Relaxed structures from a DFT study of Ti on Si's site at the C core of the basal 30° Shockley partial in SiC (P63mc)

They can include metastable forms and reference structures, such as a clean host or a free molecule. Learned potentials proposed many of the starting structures, and made any amorphous part.

The defect in the dipole's cell (C448Si447Ti, charge -2), relaxed in r2SCAN:
896
Lattice="19.1785 -20.1684 -0.681 18.2296 20.1684 0.7312 0 0 12.3107" pbc="T T T"
Si 20.818 -2.2 0.13
C 15.393 -0.335 0.068
Ti 11.767 0.295 0.129
C 17.265 -17.957 0.194
Si 20.833 -17.334 0.198
C 20.9 -5.354 0.241
Si 19.105 -4.729 0.227
C 19.057 -2.836 0.155
C 24.434 -2.8 0.184
Si 15.477 -2.221 0.185
Si 26.209 -2.137 0.196
C 15.549 -15.436 0.287
C 20.882 -15.441 0.251
Si 19.111 -14.81 0.261
C 19.138 -12.914 0.292
C 24.494 -12.919 0.316
Si 15.583 -12.288 0.325
Si 20.923 -12.29 0.293
C 15.592 -10.407 0.324
C 20.931 -10.398 0.303
Si 17.368 -9.772 0.302
Si 22.713 -9.762 0.324
C 17.363 -7.882 0.284
C 22.707 -7.86 0.317
Si 15.581 -7.26 0.299
Si 20.919 -7.244 0.283
C 15.563 -5.38 0.27
Si 13.777 -4.75 0.309
Si 24.474 -4.696 0.278
C 13.735 -2.869 0.268
C 13.804 -12.906 0.365
C 10.257 -10.393 0.429
C 26.285 -10.398 0.386
Si 12.036 -9.772 0.376
C 12.034 -7.895 0.357
Si 10.256 -7.272 0.417
Si 26.285 -7.211 0.392
C 10.254 -5.406 0.427
C 26.282 -5.298 0.359
Si 28.069 -9.768 0.451
C 28.066 -7.853 0.477
Si 8.481 -4.777 0.511
Si 29.895 -4.699 0.544
Si 10.243 -2.293 0.471
C 31.673 -5.35 0.597
C 8.475 -2.917 0.573
C 29.939 -2.801 0.604
C 10.19 -0.518 0.64
C 3.221 -2.841 0.671
Si 5.009 -2.215 0.657
Si 31.752 -2.192 0.691
C 5.079 -0.321 0.75
C 31.877 -0.297 0.838
Si 3.331 0.312 0.777
Si 8.62 0.261 0.757
Si 35.418 0.321 0.841
Si 30.141 0.344 0.911
C 3.419 2.205 0.877
Si 7.033 2.802 0.948
C 8.805 2.152 1.009
C 30.2 2.241 1.026
Si 33.737 2.845 0.963
C 7.072 4.703 1
Si 5.295 5.343 0.968
Si 7.107 7.863 1.042
Si 28.478 2.972 1.142
Si 10.686 5.297 1.116
Si 32.015 5.374 1.07
C 10.686 7.218 1.123
C 28.489 4.826 1.164
Si 26.708 5.422 1.241
C 26.707 7.297 1.233
Si 12.47 7.852 1.203
Si 28.487 7.906 1.174
C 12.463 9.756 1.214
Si 24.927 10.404 1.23
C 24.93 12.282 1.226
Si 12.472 12.922 1.248
C 24.999 2.252 1.314
Si 12.507 2.799 1.331
C 12.496 4.702 1.254
C 23.182 4.753 1.321
Si 16.072 5.344 1.319
Si 21.403 5.373 1.34
C 16.052 7.246 1.279
C 21.384 7.265 1.308
Si 17.826 7.874 1.301
Si 23.153 7.899 1.284
C 17.818 9.765 1.292
C 23.15 9.777 1.267
Si 14.247 10.389 1.26
Si 19.596 10.4 1.293
C 14.253 12.292 1.282
C 19.603 12.293 1.302
Si 17.828 12.916 1.31
Si 23.162 12.915 1.273
C 17.852 14.805 1.342
C 23.177 14.795 1.305
Si 16.082 15.438 1.341
Si 21.415 15.436 1.341
Si 25.074 0.353 1.436
C 14.333 2.179 1.409
C 19.709 2.215 1.423
Si 17.914 2.832 1.419
Si 23.223 2.865 1.37
C 17.865 4.725 1.353
C 16.13 17.334 1.403
Si 17.922 17.964 1.421
C 23.346 -0.298 1.524
Si 19.807 0.318 1.528
C 17.996 19.859 1.5
C 18.065 -0.324 1.565
Si 14.469 0.268 1.606
C 19.925 -17.959 1.723
Si 18.164 -17.329 1.741
C 16.398 -2.852 1.725
C 21.734 -2.823 1.692
Si 18.148 -2.212 1.68
Si 23.502 -2.182 1.687
C 18.211 -15.44 1.795
Si 16.444 -14.806 1.825
Si 21.787 -14.813 1.801
C 21.813 -12.913 1.831
Si 18.25 -12.291 1.835
C 18.26 -10.404 1.84
Si 20.038 -9.768 1.839
C 14.702 -7.893 1.848
C 20.032 -7.873 1.824
Si 18.248 -7.254 1.816
C 18.229 -5.368 1.778
C 23.584 -5.334 1.819
Si 16.44 -4.742 1.79
Si 21.783 -4.718 1.774
C 27.208 -2.721 1.816
Si 12.852 -2.27 1.841
C 12.788 -0.437 1.805
C 16.469 -12.915 1.855
Si 12.922 -12.275 1.915
Si 23.603 -12.293 1.853
C 12.928 -10.402 1.907
C 23.608 -10.394 1.87
Si 14.704 -9.775 1.868
Si 25.393 -9.759 1.915
C 25.388 -7.846 1.921
Si 12.921 -7.275 1.885
Si 23.598 -7.23 1.861
C 12.913 -5.406 1.872
Si 27.191 -4.654 1.904
Si 9.365 -9.772 1.976
C 9.363 -7.9 1.963
Si 7.591 -7.273 2.028
Si 28.965 -7.224 2.034
Si 11.132 -4.787 1.965
C 11.109 -2.924 2.004
C 7.595 -5.406 2.057
C 28.976 -5.317 2.051
Si 5.84 -4.745 2.115
Si 7.647 -2.242 2.143
Si 29.051 -2.16 2.144
Si 32.581 -4.723 2.16
C 5.862 -2.858 2.181
C 32.63 -2.825 2.229
Si 2.351 -2.206 2.221
Si 34.43 -2.201 2.268
C 2.416 -0.312 2.297
C 7.706 -0.35 2.285
Si 0.666 0.318 2.319
Si 5.974 0.296 2.318
Si 27.635 0.55 2.347
C 34.515 -0.306 2.368
Si 32.759 0.329 2.403
Si 4.332 2.826 2.438
C 29.273 -0.294 2.456
C 6.098 2.189 2.456
C 32.841 2.218 2.497
C 4.382 4.721 2.492
Si 9.766 2.718 2.615
Si 31.09 2.861 2.567
C 9.787 4.649 2.627
C 31.122 4.748 2.615
Si 7.996 5.308 2.561
C 8.004 7.226 2.585
C 27.619 2.369 2.705
Si 29.368 5.418 2.695
C 29.375 7.293 2.704
Si 9.791 7.848 2.652
C 9.785 9.758 2.679
Si 11.568 10.392 2.744
Si 25.851 2.918 2.824
C 25.826 4.791 2.798
Si 13.392 5.329 2.793
Si 24.053 5.398 2.844
C 13.375 7.235 2.758
C 18.721 7.255 2.847
C 24.042 7.282 2.821
Si 15.153 7.864 2.807
Si 20.492 7.885 2.845
Si 25.816 7.906 2.778
C 15.144 9.76 2.805
C 20.486 9.771 2.83
C 25.815 9.777 2.761
Si 16.925 10.394 2.828
Si 22.263 10.405 2.811
C 11.569 12.302 2.772
C 16.931 12.291 2.843
C 22.268 12.292 2.814
Si 15.153 12.915 2.831
Si 20.497 12.917 2.842
C 11.599 2.116 2.867
C 22.36 2.23 2.927
Si 15.232 2.812 2.936
Si 20.577 2.847 2.948
C 15.19 4.711 2.859
C 20.528 4.736 2.89
Si 18.743 5.359 2.884
C 15.177 14.808 2.863
C 20.517 14.803 2.874
Si 18.751 15.437 2.891
C 18.793 17.331 2.949
C 26.056 -0.247 2.99
Si 22.449 0.335 3.043
C 17.043 2.204 2.968
C 15.446 -0.342 3.138
C 20.708 -0.312 3.087
Si 17.167 0.306 3.089
C 19.058 -2.837 3.233
Si 20.817 -2.2 3.209
C 17.264 -17.957 3.271
Si 20.829 -17.332 3.276
C 20.88 -15.44 3.33
Si 19.109 -14.809 3.34
C 15.577 -5.392 3.347
C 20.9 -5.355 3.32
Si 19.106 -4.73 3.305
C 24.451 -2.787 3.26
Si 15.504 -2.23 3.261
Si 26.236 -2.117 3.28
Si 11.787 0.203 3.259
C 15.549 -15.436 3.364
C 13.804 -12.907 3.442
C 19.137 -12.914 3.37
C 24.496 -12.921 3.393
Si 15.584 -12.29 3.402
Si 20.923 -12.29 3.371
C 15.594 -10.41 3.401
C 20.931 -10.398 3.381
Si 17.37 -9.775 3.38
Si 22.713 -9.763 3.402
C 12.035 -7.904 3.436
C 17.368 -7.886 3.361
C 22.707 -7.862 3.396
Si 15.588 -7.268 3.376
Si 20.919 -7.245 3.362
C 26.284 -5.298 3.435
Si 13.794 -4.778 3.393
Si 24.48 -4.69 3.355
C 13.774 -2.907 3.354
C 10.255 -10.394 3.507
C 26.286 -10.402 3.463
Si 12.037 -9.778 3.454
Si 28.07 -9.769 3.528
Si 10.251 -7.295 3.493
Si 26.285 -7.211 3.469
C 10.247 -5.438 3.505
C 28.067 -7.854 3.554
Si 8.48 -4.789 3.592
Si 29.894 -4.7 3.626
Si 10.241 -2.332 3.6
C 31.672 -5.35 3.675
C 8.474 -2.919 3.659
C 3.211 -2.844 3.747
C 29.935 -2.803 3.694
Si 4.993 -2.216 3.735
Si 31.747 -2.188 3.776
C 5.043 -0.323 3.826
C 31.858 -0.294 3.935
Si 8.578 0.25 3.873
Si 3.309 0.314 3.853
Si 35.419 0.321 3.917
Si 30.101 0.352 4.006
C 3.412 2.206 3.956
Si 7.03 2.797 4.03
Si 33.736 2.845 4.04
Si 5.297 5.342 4.046
C 8.805 2.135 4.093
C 30.203 2.239 4.11
C 7.077 4.697 4.079
Si 32.016 5.374 4.148
Si 7.11 7.858 4.12
C 10.214 -0.521 4.158
Si 28.473 2.928 4.229
C 28.484 4.802 4.245
Si 10.696 5.289 4.194
C 10.69 7.212 4.199
C 12.501 4.681 4.317
Si 26.71 5.416 4.319
C 26.708 7.293 4.31
Si 12.471 7.851 4.279
Si 28.485 7.906 4.252
C 12.463 9.756 4.292
C 23.149 9.776 4.345
Si 14.247 10.389 4.338
Si 24.927 10.402 4.308
C 24.929 12.28 4.306
Si 12.472 12.922 4.326
C 24.999 2.261 4.389
Si 12.531 2.773 4.402
Si 23.224 2.866 4.445
C 17.867 4.725 4.43
C 23.182 4.754 4.398
Si 16.074 5.344 4.397
Si 21.403 5.373 4.417
C 16.053 7.245 4.356
C 21.383 7.265 4.386
Si 17.826 7.874 4.379
Si 23.152 7.898 4.362
C 17.818 9.765 4.369
Si 19.596 10.399 4.371
C 14.253 12.292 4.36
C 19.603 12.292 4.38
Si 17.828 12.915 4.388
Si 23.16 12.912 4.351
C 17.852 14.805 4.42
C 23.172 14.792 4.382
Si 16.082 15.438 4.418
Si 21.411 15.434 4.419
Si 25.114 0.37 4.497
C 14.361 2.183 4.481
C 19.711 2.215 4.502
Si 17.917 2.833 4.497
C 16.129 17.333 4.479
Si 17.921 17.964 4.498
C 23.367 -0.289 4.585
Si 14.541 0.283 4.648
Si 19.81 0.319 4.611
C 17.994 19.859 4.576
C 12.852 -0.377 4.743
C 18.07 -0.322 4.651
C 19.922 -17.958 4.802
Si 18.161 -17.329 4.819
C 16.406 -2.852 4.808
C 21.738 -2.82 4.767
Si 18.155 -2.211 4.761
Si 23.507 -2.174 4.76
C 18.209 -15.44 4.873
Si 16.443 -14.806 4.904
Si 21.787 -14.812 4.879
C 16.468 -12.915 4.934
C 21.814 -12.913 4.908
Si 18.249 -12.291 4.914
Si 23.605 -12.295 4.931
C 18.26 -10.405 4.919
C 23.609 -10.395 4.948
Si 14.708 -9.781 4.946
Si 20.038 -9.769 4.917
C 14.709 -7.902 4.925
C 20.033 -7.874 4.903
Si 18.249 -7.255 4.894
Si 23.598 -7.23 4.937
C 12.932 -5.436 4.949
C 18.232 -5.369 4.858
C 23.585 -5.335 4.893
Si 16.445 -4.743 4.87
Si 21.785 -4.717 4.851
C 27.198 -2.731 4.897
Si 12.882 -2.272 4.881
Si 12.923 -12.276 4.992
C 12.929 -10.404 4.986
Si 25.393 -9.76 4.992
C 9.362 -7.904 5.046
C 25.389 -7.846 4.997
Si 12.93 -7.294 4.964
Si 11.157 -4.843 5.024
Si 27.189 -4.658 4.982
C 11.173 -3.019 5.029
Si 9.364 -9.774 5.056
Si 7.59 -7.274 5.107
Si 28.965 -7.226 5.111
C 7.591 -5.405 5.135
C 28.973 -5.321 5.13
Si 5.832 -4.75 5.192
Si 32.583 -4.724 5.237
Si 7.612 -2.244 5.219
Si 29.022 -2.148 5.223
C 5.842 -2.867 5.255
C 32.635 -2.828 5.305
Si 2.346 -2.207 5.301
Si 34.433 -2.202 5.345
C 7.615 -0.357 5.34
C 2.408 -0.312 5.379
C 34.523 -0.307 5.443
Si 0.66 0.319 5.399
Si 5.926 0.298 5.391
C 29.161 -0.263 5.517
Si 32.772 0.33 5.473
C 6.092 2.188 5.534
Si 4.329 2.829 5.516
C 32.845 2.22 5.575
Si 31.094 2.863 5.641
C 4.382 4.722 5.569
Si 8.003 5.303 5.639
Si 9.796 2.721 5.691
C 9.795 4.649 5.702
C 31.124 4.75 5.692
C 8.007 7.222 5.663
Si 9.793 7.846 5.729
C 27.59 2.372 5.779
Si 29.369 5.421 5.764
C 13.374 7.231 5.831
C 29.375 7.294 5.779
C 9.786 9.757 5.756
C 25.814 9.775 5.839
Si 11.568 10.392 5.821
C 11.569 12.302 5.849
C 10.251 -0.526 5.913
C 11.642 2.149 5.939
Si 25.836 2.929 5.899
C 15.192 4.712 5.937
C 25.82 4.797 5.877
Si 13.391 5.321 5.866
Si 24.049 5.401 5.922
C 18.721 7.255 5.925
C 24.04 7.283 5.899
Si 15.152 7.862 5.883
Si 20.492 7.884 5.923
Si 25.816 7.904 5.855
C 15.143 9.759 5.882
C 20.486 9.77 5.908
Si 16.925 10.393 5.906
Si 22.263 10.404 5.889
C 16.932 12.291 5.921
C 22.268 12.291 5.893
Si 15.153 12.914 5.909
Si 20.497 12.917 5.92
C 15.178 14.807 5.941
C 25.949 -0.284 6.046
C 17.045 2.205 6.047
C 22.363 2.23 6.005
Si 15.238 2.817 6.016
Si 20.579 2.847 6.026
C 20.529 4.736 5.968
Si 18.744 5.359 5.963
C 20.515 14.802 5.953
Si 18.75 15.437 5.969
C 18.79 17.33 6.028
Si 22.462 0.335 6.113
Si 27.59 0.554 6.142
C 15.43 -0.336 6.218
C 20.718 -0.311 6.165
Si 11.884 0.249 6.188
Si 17.162 0.307 6.172
C 19.062 -2.836 6.313
C 24.434 -2.8 6.339
Si 15.504 -2.224 6.339
Si 20.821 -2.199 6.287
C 17.263 -17.957 6.35
Si 20.829 -17.331 6.354
C 15.548 -15.436 6.443
C 20.88 -15.44 6.407
Si 19.11 -14.809 6.417
C 19.137 -12.914 6.448
Si 20.923 -12.29 6.448
C 17.366 -7.884 6.44
Si 20.92 -7.245 6.439
C 15.573 -5.385 6.425
C 20.902 -5.355 6.397
Si 19.108 -4.73 6.384
Si 24.474 -4.696 6.433
C 13.766 -2.879 6.422
Si 26.209 -2.137 6.352
C 13.804 -12.907 6.522
C 24.499 -12.926 6.471
Si 15.583 -12.29 6.482
C 15.593 -10.41 6.481
C 20.931 -10.398 6.459
C 26.286 -10.402 6.539
Si 12.036 -9.778 6.533
Si 17.369 -9.774 6.458
Si 22.714 -9.763 6.48
C 12.034 -7.904 6.514
C 22.708 -7.861 6.473
Si 15.585 -7.265 6.454
Si 26.285 -7.211 6.547
C 26.282 -5.298 6.514
Si 13.79 -4.764 6.466
Si 10.269 -2.323 6.513
C 10.256 -10.395 6.586
Si 28.07 -9.769 6.605
C 28.066 -7.854 6.632
Si 10.252 -7.29 6.575
C 10.251 -5.432 6.578
Si 8.486 -4.777 6.663
Si 29.895 -4.699 6.699
C 8.491 -2.903 6.711
C 31.673 -5.35 6.752
C 3.21 -2.845 6.826
C 29.939 -2.801 6.759
Si 4.991 -2.216 6.815
Si 31.753 -2.192 6.846
Si 8.684 0.219 6.821
C 5.033 -0.324 6.907
Si 3.305 0.314 6.935
C 31.878 -0.297 6.994
Si 35.416 0.321 6.998
C 3.412 2.206 7.033
Si 30.141 0.344 7.067
Si 7.052 2.776 7.102
Si 33.736 2.845 7.119
Si 5.304 5.335 7.123
C 8.846 2.109 7.155
C 30.2 2.241 7.182
C 7.087 4.684 7.154
Si 32.015 5.374 7.226
Si 7.112 7.858 7.197
Si 28.479 2.971 7.298
C 28.489 4.826 7.319
Si 10.698 5.293 7.274
C 10.689 7.215 7.277
Si 28.486 7.904 7.33
C 12.503 4.694 7.397
Si 26.708 5.421 7.396
C 16.052 7.246 7.434
C 26.707 7.296 7.389
Si 12.472 7.852 7.355
Si 23.152 7.898 7.44
C 12.464 9.757 7.368
C 17.818 9.765 7.447
C 23.149 9.776 7.423
Si 14.248 10.389 7.415
Si 19.596 10.399 7.449
Si 24.927 10.402 7.387
C 14.253 12.292 7.437
C 24.928 12.28 7.385
Si 12.472 12.922 7.403
Si 23.16 12.912 7.43
C 24.999 2.252 7.47
Si 12.533 2.79 7.487
Si 23.223 2.865 7.526
C 17.866 4.726 7.508
C 23.182 4.753 7.477
Si 16.073 5.346 7.476
Si 21.402 5.373 7.496
C 21.383 7.265 7.464
Si 17.826 7.874 7.457
C 19.603 12.293 7.458
Si 17.828 12.915 7.466
C 17.851 14.805 7.498
C 23.172 14.791 7.462
Si 16.081 15.438 7.496
Si 21.411 15.433 7.497
Si 25.075 0.353 7.592
C 14.356 2.191 7.559
C 19.71 2.216 7.579
Si 17.916 2.834 7.576
C 16.128 17.334 7.559
Si 17.92 17.964 7.578
C 18.069 -0.322 7.726
C 23.347 -0.297 7.681
Si 14.486 0.289 7.721
Si 19.81 0.319 7.687
C 17.993 19.859 7.658
C 21.735 -2.823 7.85
Si 18.152 -2.21 7.839
Si 23.502 -2.181 7.844
C 12.748 -0.353 7.775
C 19.924 -17.959 7.88
Si 18.163 -17.329 7.897
C 18.23 -5.367 7.935
Si 16.442 -4.74 7.948
Si 21.784 -4.718 7.93
C 16.401 -2.849 7.886
Si 12.848 -2.239 7.946
C 18.21 -15.44 7.951
Si 16.444 -14.806 7.981
Si 21.789 -14.814 7.955
C 16.469 -12.915 8.012
C 21.815 -12.914 7.985
Si 18.25 -12.291 7.992
Si 23.605 -12.295 8.007
C 18.26 -10.404 7.997
C 23.609 -10.395 8.024
Si 14.704 -9.775 8.023
Si 20.038 -9.768 7.995
C 14.701 -7.892 8.002
C 20.032 -7.873 7.98
Si 12.92 -7.274 8.039
Si 18.248 -7.253 7.972
Si 23.598 -7.23 8.016
C 12.913 -5.406 8.02
C 23.584 -5.334 7.974
C 27.208 -2.721 7.971
Si 12.922 -12.275 8.072
C 12.928 -10.402 8.065
Si 9.365 -9.77 8.135
Si 25.393 -9.76 8.068
C 9.363 -7.898 8.125
C 25.388 -7.846 8.075
Si 11.137 -4.776 8.089
Si 27.191 -4.654 8.059
C 11.119 -2.908 8.072
Si 7.592 -7.268 8.184
Si 28.965 -7.224 8.189
C 7.598 -5.398 8.209
C 28.976 -5.317 8.206
Si 5.84 -4.744 8.267
Si 32.581 -4.723 8.316
C 5.862 -2.859 8.325
Si 7.649 -2.234 8.287
Si 29.051 -2.16 8.3
C 32.63 -2.825 8.385
Si 2.349 -2.207 8.38
Si 34.43 -2.201 8.425
C 7.704 -0.353 8.362
Si 5.978 0.291 8.438
C 2.412 -0.312 8.461
C 34.515 -0.306 8.525
Si 0.664 0.318 8.479
Si 27.635 0.55 8.503
C 29.273 -0.294 8.611
Si 32.759 0.329 8.56
C 6.106 2.184 8.604
Si 4.339 2.823 8.589
C 4.385 4.718 8.645
C 32.841 2.218 8.653
Si 31.09 2.861 8.723
Si 8.003 5.304 8.716
C 8.005 7.225 8.741
Si 9.798 2.712 8.77
C 9.792 4.65 8.778
C 31.122 4.748 8.771
Si 9.791 7.849 8.806
C 9.785 9.759 8.833
C 27.619 2.369 8.861
Si 13.392 5.337 8.942
Si 29.368 5.418 8.851
C 13.376 7.241 8.907
C 29.375 7.293 8.861
Si 25.817 7.906 8.934
C 25.815 9.777 8.917
Si 11.568 10.392 8.899
C 11.569 12.302 8.927
C 11.637 2.166 9.015
Si 25.851 2.918 8.98
C 15.19 4.715 9.014
C 20.527 4.736 9.046
C 25.826 4.791 8.954
Si 18.742 5.359 9.041
Si 24.053 5.398 9
C 18.72 7.255 9.003
C 24.042 7.282 8.977
Si 15.153 7.866 8.961
Si 20.492 7.885 9
C 15.144 9.762 8.96
C 20.486 9.771 8.986
Si 16.925 10.394 8.984
Si 22.262 10.405 8.967
C 16.932 12.292 8.999
C 22.268 12.292 8.972
Si 15.153 12.915 8.987
Si 20.497 12.917 8.998
C 15.177 14.808 9.019
C 20.516 14.802 9.032
Si 18.751 15.437 9.047
C 26.056 -0.247 9.146
C 17.04 2.206 9.125
C 22.358 2.23 9.084
Si 15.231 2.818 9.097
Si 20.576 2.847 9.105
C 18.792 17.33 9.106
C 20.705 -0.312 9.246
Si 17.149 0.308 9.24
Si 22.447 0.335 9.2
C 15.415 -0.332 9.277
Si 11.808 0.256 9.297
C 17.264 -17.957 9.427
Si 20.834 -17.334 9.43
C 19.056 -2.835 9.392
C 24.451 -2.787 9.416
Si 15.485 -2.22 9.411
Si 20.815 -2.199 9.367
Si 26.237 -2.117 9.435
C 15.549 -15.436 9.519
C 20.882 -15.442 9.484
Si 19.111 -14.81 9.494
C 19.138 -12.914 9.525
C 24.495 -12.921 9.548
Si 20.924 -12.29 9.526
C 20.931 -10.398 9.536
Si 17.368 -9.772 9.536
C 17.364 -7.882 9.517
Si 15.582 -7.26 9.532
Si 20.918 -7.244 9.517
C 15.566 -5.381 9.501
C 20.899 -5.354 9.476
Si 13.781 -4.754 9.538
Si 19.105 -4.729 9.463
Si 24.48 -4.69 9.51
C 13.745 -2.877 9.485
C 10.218 -0.471 9.481
C 13.805 -12.906 9.599
Si 15.583 -12.288 9.559
C 15.592 -10.406 9.558
C 26.286 -10.398 9.616
Si 12.036 -9.771 9.61
Si 22.713 -9.763 9.557
C 12.034 -7.894 9.591
C 22.706 -7.862 9.551
Si 10.256 -7.27 9.648
Si 26.285 -7.211 9.624
C 26.284 -5.298 9.59
Si 10.242 -2.248 9.638
C 10.256 -10.391 9.664
Si 28.07 -9.768 9.682
C 28.067 -7.853 9.709
C 10.255 -5.404 9.65
Si 8.486 -4.765 9.742
C 31.672 -5.35 9.831
Si 29.894 -4.7 9.782
C 8.483 -2.9 9.797
C 29.935 -2.803 9.85
C 3.221 -2.842 9.902
Si 5.009 -2.215 9.888
Si 31.747 -2.188 9.931
Si 8.67 0.249 9.94
C 5.076 -0.323 9.974
Si 3.33 0.312 10.007
C 31.857 -0.294 10.09
Si 35.42 0.321 10.074
C 3.42 2.204 10.109
Si 30.101 0.352 10.162
C 8.82 2.145 10.236
Si 7.046 2.793 10.177
Si 33.737 2.845 10.196
C 7.077 4.698 10.231
Si 5.299 5.34 10.199
C 30.203 2.239 10.266
Si 10.691 5.301 10.35
Si 32.016 5.374 10.303
Si 7.108 7.863 10.273
Si 28.473 2.928 10.385
C 28.484 4.802 10.401
C 10.687 7.222 10.354
Si 12.47 7.852 10.434
Si 28.486 7.909 10.408
C 12.464 9.757 10.447
C 24.999 2.262 10.544
C 12.503 4.716 10.467
Si 26.711 5.416 10.474
C 16.05 7.246 10.513
C 21.384 7.265 10.541
C 26.708 7.294 10.466
Si 17.825 7.874 10.535
Si 23.153 7.899 10.517
C 17.818 9.765 10.525
C 23.15 9.777 10.501
Si 14.248 10.389 10.493
Si 19.596 10.4 10.527
Si 24.927 10.405 10.463
C 14.253 12.292 10.515
C 19.603 12.293 10.536
C 24.93 12.283 10.46
Si 12.472 12.922 10.481
Si 17.828 12.915 10.544
Si 23.162 12.915 10.506
C 23.177 14.795 10.538
C 14.346 2.195 10.639
Si 12.516 2.814 10.554
Si 23.224 2.866 10.6
C 17.863 4.725 10.587
C 23.182 4.754 10.553
Si 16.07 5.344 10.555
Si 21.402 5.373 10.573
C 17.852 14.805 10.576
Si 16.082 15.438 10.574
Si 21.415 15.436 10.574
C 16.13 17.333 10.636
C 23.367 -0.289 10.741
Si 25.114 0.37 10.652
C 19.706 2.215 10.659
Si 17.911 2.832 10.655
Si 17.922 17.964 10.655
C 17.996 19.859 10.736
C 12.807 -0.386 10.795
C 18.049 -0.322 10.805
Si 14.486 0.286 10.798
Si 19.797 0.318 10.766
C 21.738 -2.821 10.923
Si 18.141 -2.21 10.916
Si 23.507 -2.174 10.915
C 19.927 -17.959 10.956
Si 18.165 -17.33 10.974
C 18.211 -15.441 11.028
Si 21.788 -14.813 11.033
Si 18.246 -7.252 11.049
C 18.225 -5.366 11.013
C 23.585 -5.334 11.048
Si 16.435 -4.737 11.025
Si 21.785 -4.716 11.006
C 16.387 -2.846 10.962
Si 12.838 -2.23 11.025
Si 16.444 -14.806 11.059
C 16.468 -12.914 11.089
C 21.814 -12.913 11.063
Si 12.923 -12.273 11.147
Si 18.25 -12.29 11.069
Si 23.604 -12.293 11.085
C 12.928 -10.399 11.141
C 18.259 -10.403 11.074
C 23.608 -10.394 11.103
Si 14.703 -9.772 11.101
Si 20.038 -9.768 11.072
Si 25.393 -9.759 11.147
C 14.7 -7.889 11.08
C 20.031 -7.872 11.058
Si 12.919 -7.267 11.117
Si 23.598 -7.23 11.092
C 12.911 -5.398 11.099
Si 27.189 -4.658 11.137
C 27.199 -2.731 11.052
Si 9.366 -9.765 11.211
C 9.367 -7.89 11.199
C 25.389 -7.845 11.153
Si 11.134 -4.765 11.177
C 11.108 -2.907 11.185
Si 7.592 -7.267 11.26
Si 28.965 -7.226 11.267
C 7.598 -5.4 11.286
C 28.973 -5.321 11.285
Si 5.843 -4.742 11.346
Si 32.583 -4.724 11.393
C 5.865 -2.857 11.408
Si 7.652 -2.232 11.371
Si 29.022 -2.148 11.379
C 32.635 -2.828 11.46
Si 2.356 -2.206 11.456
Si 34.433 -2.201 11.501
C 2.426 -0.312 11.534
C 7.713 -0.344 11.476
Si 5.99 0.296 11.53
C 34.523 -0.307 11.599
Si 0.671 0.318 11.555
Si 32.772 0.33 11.628
C 29.161 -0.263 11.672
C 6.104 2.19 11.684
C 32.845 2.22 11.73
Si 4.338 2.825 11.667
C 4.384 4.721 11.723
Si 9.764 2.757 11.841
Si 31.094 2.863 11.797
C 31.124 4.75 11.848
Si 7.989 5.323 11.792
C 7.998 7.236 11.818
C 27.59 2.372 11.934
C 9.767 4.683 11.856
Si 29.37 5.421 11.919
C 29.376 7.295 11.934
Si 9.788 7.85 11.884
C 9.785 9.76 11.912
C 25.821 4.798 12.033
Si 13.386 5.328 12.023
C 13.373 7.236 11.991
Si 15.151 7.864 12.04
Si 25.817 7.907 12.01
C 15.143 9.76 12.038
C 25.816 9.78 11.994
Si 11.568 10.392 11.977
Si 22.263 10.406 12.044
C 11.569 12.302 12.005
C 22.269 12.293 12.048
C 11.582 2.303 12.069
Si 25.836 2.929 12.054
C 15.186 4.711 12.096
C 20.528 4.736 12.123
Si 18.743 5.359 12.118
Si 24.05 5.402 12.077
C 18.721 7.255 12.08
C 24.042 7.285 12.054
Si 20.492 7.885 12.078
C 20.486 9.771 12.063
Si 16.925 10.394 12.061
C 16.932 12.291 12.077
Si 15.153 12.914 12.064
Si 20.498 12.918 12.075
C 15.178 14.807 12.097
C 20.518 14.804 12.108
Si 18.752 15.438 12.125
C 25.949 -0.285 12.201
C 17.035 2.204 12.205
C 22.362 2.23 12.16
Si 15.224 2.811 12.174
Si 20.577 2.846 12.181
C 18.796 17.332 12.183
C 20.713 -0.312 12.317
Si 17.135 0.306 12.329
Si 22.458 0.335 12.267
Si 27.59 0.554 12.297
